Relaxed point defects in K4Be3O5 (C2/c)

Each is one defect in a periodic cell, named by the atoms that it adds and removes. Nearby atoms may have rearranged, and its site needn't be the most stable one. Unless it was free, the lattice is the bulk crystal's, which may come from another functional.

F in place of one O atom (Be18FK24O29, charge +1), loosely relaxed in r2SCAN:
72
Lattice="10.2781 0 -0.0079 -5.048 0 9.4721 5.1391 -10.8211 -0.004" pbc="T T T"
K 11.645 -10.216 0.708
K 6.566 -6.65 0.728
K 1.414 -3.037 0.74
K 6.312 -10.195 0.901
K 11.514 -6.401 0.899
K 6.359 -2.845 0.893
O 9.024 -9.556 1.122
O 4.02 -5.932 1.144
O 9.167 -2.332 1.161
O 12.94 -8.221 2.16
O 7.801 -4.617 2.179
Be 3.881 -9.158 2.344
Be 8.995 -8.584 2.33
Be 3.887 -7.073 2.343
O 9.019 -7.063 2.305
Be 9.017 -5.548 2.348
O 2.652 -1.016 2.272
O 3.874 -10.669 2.377
Be 9.003 -10.676 2.359
Be 3.89 -4.977 2.368
O 3.895 -3.457 2.391
Be 9.022 -3.462 2.365
Be 3.884 -1.942 2.382
Be 9.02 -1.371 2.369
O 5.107 -8.227 2.491
O 5.098 -0.991 2.486
O 10.235 -4.623 2.551
O 8.96 -9.531 3.56
O 3.749 -5.961 3.565
O 8.886 -2.335 3.575
K 11.693 -10.069 3.818
K 6.52 -6.432 3.804
K 1.196 -6.68 3.94
K 1.394 -2.859 3.852
K 6.372 -10.225 4.026
K 6.357 -3.014 4
K 4.064 -7.825 5.413
K 9.157 -4.174 5.431
K 3.982 -0.605 5.42
K 8.888 -7.933 5.544
K 3.835 -4.358 5.591
K -1.279 -0.781 5.632
O 6.608 -4.875 5.875
O 1.45 -1.29 5.906
O 1.474 -8.518 5.998
Be 1.38 -7.237 6.901
O 0.159 -6.221 6.879
O 5.278 -2.58 6.918
O 5.277 -9.808 6.953
Be 1.344 -9.508 7.122
Be 6.501 -8.879 7.085
O 6.498 -7.362 7.09
Be 6.493 -5.836 7.084
Be 1.363 -5.25 7.125
Be 6.496 -3.745 7.081
Be 1.36 -2.234 7.131
Be 1.358 -0.145 7.103
O 7.728 -9.804 7.222
O 1.37 -3.76 7.171
Be 6.49 -1.668 7.155
O 2.564 -6.245 7.27
O -2.564 -2.589 7.272
O -3.795 -0.143 7.324
O 6.378 -4.876 8.294
O 1.266 -1.256 8.325
F 1.161 -8.55 8.406
K 4.112 -7.926 8.615
K -1.119 -4.342 8.595
K 3.962 -0.793 8.595
K 8.9 -7.758 8.73
K 3.838 -4.165 8.756
K -1.266 -0.633 8.786

One Be vacancy (Be17K24O30), relaxed in r2SCAN:
71
Lattice="10.2781 0 -0.0079 -5.048 0 9.4721 -15.4172 -10.8211 0.0119" pbc="T T T"
K 1.334 -2.535 0.234
K -3.7 -6.545 0.597
K -9.013 -10.199 0.668
K -4.015 -2.821 0.795
K -14.217 -9.935 0.973
O -11.524 -9.545 1.142
O -1.066 -2.431 1.077
O 3.613 -3.099 1.223
K -8.17 -5.306 1.327
O -7.552 -8.167 1.913
O -6.697 -10.764 2.03
O -2.491 -4.628 2.017
Be 3.725 -1.837 1.998
O -5.75 -5.963 2.096
Be -1.392 -1.439 2.206
Be -6.554 -9.314 2.305
Be -11.556 -8.582 2.343
O -1.395 -7.074 2.304
Be -1.304 -5.567 2.315
Be -1.304 -3.503 2.3
O 2.549 -0.837 2.31
Be -11.57 -10.649 2.404
O 5.002 -1.023 2.456
Be -6.335 -7.367 2.555
O -0.116 -4.658 2.689
O -5.375 -8.548 2.978
O -6.513 -5.99 3.415
O -1.562 -2.326 3.464
O -11.509 -9.491 3.596
K 1.255 -2.678 3.612
K -9.235 -6.922 3.743
K -3.763 -6.516 3.784
K -4.035 -3.179 3.79
K -8.932 -10.269 3.926
K -14.043 -10.159 4.168
K -1.148 -4.198 5.317
K 3.927 -0.675 5.367
K -1.288 -0.784 5.529
K -6.29 -7.855 5.613
K -6.511 -4.427 5.608
K -11.553 -7.982 5.654
O -3.768 -4.909 5.775
O 1.378 -1.307 5.827
O -8.838 -8.453 5.869
O -5.059 -2.643 6.871
Be -3.846 -1.678 6.9
O -3.872 -0.162 6.94
O -15.314 -9.824 6.972
Be -14.079 -8.901 7.032
O -14.053 -7.384 6.977
O -10.176 -6.201 7.043
Be -3.765 -5.855 7.015
Be -3.795 -3.766 6.957
O -2.604 -2.588 7
O -12.858 -9.84 7.127
Be -9.003 -9.457 7.053
Be -8.971 -7.375 7.13
Be -8.93 -5.293 7.134
O -8.882 -3.778 7.094
Be 1.351 -2.253 7.054
Be 1.321 -0.164 7.055
O -7.72 -6.251 7.33
O -3.777 -4.883 8.228
O -9.185 -8.533 8.297
O 1.26 -1.267 8.255
K -1.102 -4.151 8.412
K 3.94 -0.727 8.562
K -11.776 -7.758 8.709
K -6.376 -4.227 8.732
K -1.308 -0.547 8.678
K -6.006 -7.764 8.78
